Relaxed structures from a DFT study of atomic H adsorbed on Si-terminated tetragonal MoSi2(112) precovered with 14.5 F per nm²

They can include metastable forms and reference structures, such as a clean host or a free molecule. Learned potentials proposed many of the starting structures, and made any amorphous part.

A slab (F18HMo24Si60), relaxed in rev-vdW-DF2 with the first 48 atoms held:
103
Lattice="12.8556 0 0 -3.222 9.6417 0 0 0 25" pbc="T T F"
Si 3.178 3.18 6
Si 9.606 3.18 6
Si -0.039 6.394 6
Si 6.389 6.394 6
Si 3.172 9.608 6
Si 9.6 9.608 6
Si 5.609 2.397 6.673
Si 12.036 2.397 6.673
Si 2.392 5.611 6.673
Si 8.82 5.611 6.673
Si -0.825 8.825 6.673
Si 5.603 8.825 6.673
Mo 1.581 1.583 7.321
Mo 8.009 1.583 7.321
Mo 4.793 4.797 7.321
Mo 11.22 4.797 7.321
Mo 1.576 8.011 7.321
Mo 8.004 8.011 7.321
Si 3.982 0.769 7.968
Si 10.41 0.769 7.968
Si 0.765 3.983 7.968
Si 7.193 3.983 7.968
Si 3.977 7.197 7.968
Si 10.404 7.197 7.968
Si 3.196 3.199 8.641
Si 9.624 3.199 8.641
Si -0.02 6.413 8.641
Si 6.407 6.413 8.641
Si 3.191 9.627 8.641
Si 9.619 9.627 8.641
Mo 5.597 2.385 9.289
Mo 12.024 2.385 9.289
Mo 2.38 5.599 9.289
Mo 8.808 5.599 9.289
Mo -0.836 8.813 9.289
Mo 5.591 8.813 9.289
Si 1.57 1.571 9.937
Si 7.997 1.571 9.937
Si 4.781 4.785 9.937
Si 11.209 4.785 9.937
Si 1.564 7.999 9.937
Si 7.992 7.999 9.937
Si 4 0.787 10.609
Si 10.428 0.787 10.609
Si 0.784 4.001 10.609
Si 7.212 4.001 10.609
Si 3.995 7.215 10.609
Si 10.423 7.215 10.609
Mo 3.19 3.187 11.234
Mo 9.591 3.178 11.22
Mo 6.376 6.386 11.242
Mo 3.184 9.591 11.229
Mo 9.594 9.617 11.242
Mo -0.018 6.411 11.293
Si 5.564 2.349 11.893
Si 2.383 5.585 11.893
Si 11.96 2.369 12.03
Si 5.591 8.723 11.953
Si -0.879 8.827 12.025
Si 8.751 5.541 12.064
Si 8.006 1.577 12.366
Si 1.603 1.61 12.478
Si 4.825 4.758 12.483
Si 11.199 4.807 12.482
Si 8.017 8.028 12.459
Si 1.635 8.077 12.539
Mo 4.056 0.812 13.157
Mo 0.832 4.048 13.158
Mo 10.412 7.267 13.234
Mo 10.357 0.802 13.258
Mo 7.172 3.907 13.259
Mo 3.998 7.134 13.263
Si -0.252 6.211 13.859
Si 2.863 2.818 14.113
Si 2.947 9.38 14.289
Si 5.681 2.303 14.513
Si 2.413 5.563 14.491
Si 5.683 5.744 14.538
Si 5.347 9.084 14.513
Si 8.779 9.063 14.474
Si 8.581 2.205 14.583
H 3.525 7.049 14.928
F -0.006 2.976 14.964
F 9.563 6.107 15.036
F -0.03 9.514 15.03
Si 11.321 2.275 15.069
Si 8.208 5.144 15.105
F 0.646 6.958 15.088
Si -1.466 8.672 15.073
F 0.849 0.451 15.276
F 10.586 3.731 15.312
F 7.136 6.589 15.314
F 2.708 2.645 15.716
F 2.486 9.037 15.813
F 5.168 5.212 15.973
F 8.569 8.573 15.992
F 5.534 2.333 16.109
F 2.437 5.356 16.076
F 5.551 8.745 16.074
F 8.45 2.028 16.178
F 11.414 1.698 16.55
F -1.442 8.08 16.544
F 8.245 4.739 16.636

A slab (F18HMo24Si60), relaxed in rev-vdW-DF2 with the first 48 atoms held:
103
Lattice="12.8556 0 0 -3.222 9.6417 0 0 0 25" pbc="T T F"
Si 3.178 3.18 6
Si 9.606 3.18 6
Si -0.039 6.394 6
Si 6.389 6.394 6
Si 3.172 9.608 6
Si 9.6 9.608 6
Si 5.609 2.397 6.673
Si 12.036 2.397 6.673
Si 2.392 5.611 6.673
Si 8.82 5.611 6.673
Si -0.825 8.825 6.673
Si 5.603 8.825 6.673
Mo 1.581 1.583 7.321
Mo 8.009 1.583 7.321
Mo 4.793 4.797 7.321
Mo 11.22 4.797 7.321
Mo 1.576 8.011 7.321
Mo 8.004 8.011 7.321
Si 3.982 0.769 7.968
Si 10.41 0.769 7.968
Si 0.765 3.983 7.968
Si 7.193 3.983 7.968
Si 3.977 7.197 7.968
Si 10.404 7.197 7.968
Si 3.196 3.199 8.641
Si 9.624 3.199 8.641
Si -0.02 6.413 8.641
Si 6.407 6.413 8.641
Si 3.191 9.627 8.641
Si 9.619 9.627 8.641
Mo 5.597 2.385 9.289
Mo 12.024 2.385 9.289
Mo 2.38 5.599 9.289
Mo 8.808 5.599 9.289
Mo -0.836 8.813 9.289
Mo 5.591 8.813 9.289
Si 1.57 1.571 9.937
Si 7.997 1.571 9.937
Si 4.781 4.785 9.937
Si 11.209 4.785 9.937
Si 1.564 7.999 9.937
Si 7.992 7.999 9.937
Si 4 0.787 10.609
Si 10.428 0.787 10.609
Si 0.784 4.001 10.609
Si 7.212 4.001 10.609
Si 3.995 7.215 10.609
Si 10.423 7.215 10.609
Mo 3.193 3.177 11.235
Mo 9.597 3.182 11.226
Mo 6.385 6.382 11.235
Mo 3.177 9.605 11.222
Mo 9.594 9.619 11.246
Mo -0.025 6.413 11.292
Si 5.574 2.335 11.894
Si 2.382 5.581 11.884
Si 5.574 8.748 11.935
Si 11.968 2.371 12.032
Si -0.885 8.827 12.026
Si 8.747 5.549 12.053
Si 8.022 1.589 12.382
Si 1.612 1.613 12.488
Si 4.819 4.765 12.465
Si 11.201 4.808 12.486
Si 1.617 8.049 12.495
Si 8.006 8.022 12.453
Mo 4.083 0.798 13.187
Mo 0.844 4.059 13.162
Mo 3.99 7.162 13.176
Mo 10.401 7.266 13.231
Mo 10.357 0.797 13.258
Mo 7.168 3.917 13.258
Si -0.255 6.206 13.868
Si 2.865 2.837 14.119
Si 2.82 9.122 14.372
Si 5.618 2.366 14.505
Si 8.751 2.417 14.517
Si 2.486 5.611 14.494
Si 5.585 5.778 14.537
Si 5.391 8.959 14.532
Si 8.796 9.052 14.456
H 7.304 0.524 14.615
F -0.011 2.996 14.983
F 9.539 6.091 15.032
Si 11.366 2.21 15.078
Si 8.136 5.196 15.112
Si -1.467 8.66 15.077
F -0.041 9.521 15.055
F 0.839 0.452 15.24
F 0.514 6.952 15.157
F 10.538 3.649 15.318
F 7.112 6.624 15.317
F 2.713 2.663 15.725
F 2.46 8.899 15.928
F 5.161 5.228 15.994
F 8.568 8.581 15.979
F 8.504 2.083 16.076
F 5.576 2.294 16.105
F 2.454 5.461 16.085
F 5.516 8.742 16.118
F 11.464 1.67 16.57
F 8.188 4.768 16.638
F -1.488 8.109 16.564

A slab (F18HMo24Si60), relaxed in rev-vdW-DF2 with the first 48 atoms held:
103
Lattice="12.8556 0 0 -3.222 9.6417 0 0 0 25" pbc="T T F"
Si 3.178 3.18 6
Si 9.606 3.18 6
Si -0.039 6.394 6
Si 6.389 6.394 6
Si 3.172 9.608 6
Si 9.6 9.608 6
Si 5.609 2.397 6.673
Si 12.036 2.397 6.673
Si 2.392 5.611 6.673
Si 8.82 5.611 6.673
Si -0.825 8.825 6.673
Si 5.603 8.825 6.673
Mo 1.581 1.583 7.321
Mo 8.009 1.583 7.321
Mo 4.793 4.797 7.321
Mo 11.22 4.797 7.321
Mo 1.576 8.011 7.321
Mo 8.004 8.011 7.321
Si 3.982 0.769 7.968
Si 10.41 0.769 7.968
Si 0.765 3.983 7.968
Si 7.193 3.983 7.968
Si 3.977 7.197 7.968
Si 10.404 7.197 7.968
Si 3.196 3.199 8.641
Si 9.624 3.199 8.641
Si -0.02 6.413 8.641
Si 6.407 6.413 8.641
Si 3.191 9.627 8.641
Si 9.619 9.627 8.641
Mo 5.597 2.385 9.289
Mo 12.024 2.385 9.289
Mo 2.38 5.599 9.289
Mo 8.808 5.599 9.289
Mo -0.836 8.813 9.289
Mo 5.591 8.813 9.289
Si 1.57 1.571 9.937
Si 7.997 1.571 9.937
Si 4.781 4.785 9.937
Si 11.209 4.785 9.937
Si 1.564 7.999 9.937
Si 7.992 7.999 9.937
Si 4 0.787 10.609
Si 10.428 0.787 10.609
Si 0.784 4.001 10.609
Si 7.212 4.001 10.609
Si 3.995 7.215 10.609
Si 10.423 7.215 10.609
Mo 3.188 3.189 11.241
Mo 9.592 3.176 11.219
Mo 6.379 6.387 11.241
Mo 3.186 9.594 11.227
Mo 9.594 9.613 11.242
Mo -0.021 6.41 11.292
Si 5.562 2.355 11.894
Si 2.39 5.581 11.921
Si 11.964 2.363 12.034
Si 5.587 8.725 11.95
Si -0.878 8.83 12.023
Si 8.748 5.541 12.062
Si 8.006 1.576 12.367
Si 1.598 1.602 12.479
Si 4.822 4.768 12.484
Si 11.188 4.792 12.467
Si 8.013 8.021 12.453
Si 1.64 8.085 12.523
Mo 4.056 0.813 13.155
Mo 0.83 4.045 13.161
Mo 10.417 7.274 13.243
Mo 10.36 0.797 13.26
Mo 7.173 3.908 13.256
Mo 3.999 7.145 13.256
Si -0.283 6.184 13.834
Si 2.851 2.82 14.106
Si 2.961 9.395 14.277
Si 5.683 2.301 14.511
Si 5.681 5.747 14.526
Si 8.764 9.042 14.47
Si 5.354 9.077 14.513
Si 8.58 2.203 14.584
Si 2.289 5.682 14.564
H 3.504 6.999 14.923
F 0 2.964 14.97
F 9.564 6.103 15.037
F 0.857 6.911 15.032
F 0.008 9.465 15.021
Si 11.326 2.266 15.072
Si 8.203 5.145 15.105
Si -1.462 8.686 15.083
F 10.59 3.723 15.313
F 7.139 6.591 15.312
F 0.917 0.462 15.357
F 2.741 2.672 15.714
F 2.509 9.041 15.804
F 5.165 5.217 15.96
F 8.584 8.571 15.999
F 5.541 2.333 16.108
F 2.451 5.329 16.115
F 5.554 8.747 16.076
F 8.451 2.026 16.179
F -1.384 8.014 16.522
F 11.411 1.69 16.554
F 8.241 4.739 16.636

A slab (F18HMo24Si60), relaxed in rev-vdW-DF2 with the first 48 atoms held:
103
Lattice="12.8556 0 0 -3.222 9.6417 0 0 0 25" pbc="T T F"
Si 3.178 3.18 6
Si 9.606 3.18 6
Si -0.039 6.394 6
Si 6.389 6.394 6
Si 3.172 9.608 6
Si 9.6 9.608 6
Si 5.609 2.397 6.673
Si 12.036 2.397 6.673
Si 2.392 5.611 6.673
Si 8.82 5.611 6.673
Si -0.825 8.825 6.673
Si 5.603 8.825 6.673
Mo 1.581 1.583 7.321
Mo 8.009 1.583 7.321
Mo 4.793 4.797 7.321
Mo 11.22 4.797 7.321
Mo 1.576 8.011 7.321
Mo 8.004 8.011 7.321
Si 3.982 0.769 7.968
Si 10.41 0.769 7.968
Si 0.765 3.983 7.968
Si 7.193 3.983 7.968
Si 3.977 7.197 7.968
Si 10.404 7.197 7.968
Si 3.196 3.199 8.641
Si 9.624 3.199 8.641
Si -0.02 6.413 8.641
Si 6.407 6.413 8.641
Si 3.191 9.627 8.641
Si 9.619 9.627 8.641
Mo 5.597 2.385 9.289
Mo 12.024 2.385 9.289
Mo 2.38 5.599 9.289
Mo 8.808 5.599 9.289
Mo -0.836 8.813 9.289
Mo 5.591 8.813 9.289
Si 1.57 1.571 9.937
Si 7.997 1.571 9.937
Si 4.781 4.785 9.937
Si 11.209 4.785 9.937
Si 1.564 7.999 9.937
Si 7.992 7.999 9.937
Si 4 0.787 10.609
Si 10.428 0.787 10.609
Si 0.784 4.001 10.609
Si 7.212 4.001 10.609
Si 3.995 7.215 10.609
Si 10.423 7.215 10.609
Mo 3.188 3.189 11.241
Mo 9.592 3.176 11.219
Mo 6.379 6.387 11.24
Mo 3.186 9.594 11.226
Mo 9.594 9.613 11.242
Mo -0.021 6.41 11.291
Si 5.562 2.356 11.894
Si 2.39 5.581 11.923
Si 11.964 2.362 12.034
Si 5.587 8.726 11.95
Si -0.878 8.83 12.023
Si 8.748 5.54 12.062
Si 8.006 1.576 12.368
Si 1.598 1.602 12.479
Si 4.822 4.769 12.484
Si 11.187 4.791 12.466
Si 8.013 8.021 12.452
Si 1.639 8.085 12.523
Mo 4.055 0.813 13.155
Mo 0.829 4.045 13.161
Mo 10.417 7.274 13.243
Mo 10.36 0.796 13.26
Mo 7.173 3.908 13.257
Mo 3.999 7.145 13.256
Si -0.284 6.182 13.833
Si 2.851 2.821 14.106
Si 2.96 9.394 14.277
Si 5.685 2.298 14.512
Si 5.679 5.745 14.527
Si 8.764 9.042 14.469
Si 5.356 9.076 14.514
Si 8.58 2.204 14.585
Si 2.284 5.684 14.566
H 3.495 7.002 14.922
F 0 2.962 14.971
F 9.564 6.103 15.038
F 0.862 6.911 15.032
F 0.009 9.464 15.02
Si 11.326 2.266 15.072
Si 8.203 5.147 15.105
Si -1.464 8.687 15.084
F 10.591 3.723 15.313
F 7.14 6.59 15.314
F 0.918 0.463 15.355
F 2.744 2.672 15.713
F 2.511 9.041 15.805
F 5.164 5.217 15.961
F 8.583 8.572 15.997
F 5.543 2.329 16.109
F 2.447 5.323 16.115
F 5.553 8.746 16.077
F 8.452 2.026 16.18
F -1.385 8.014 16.521
F 11.41 1.688 16.553
F 8.242 4.738 16.636
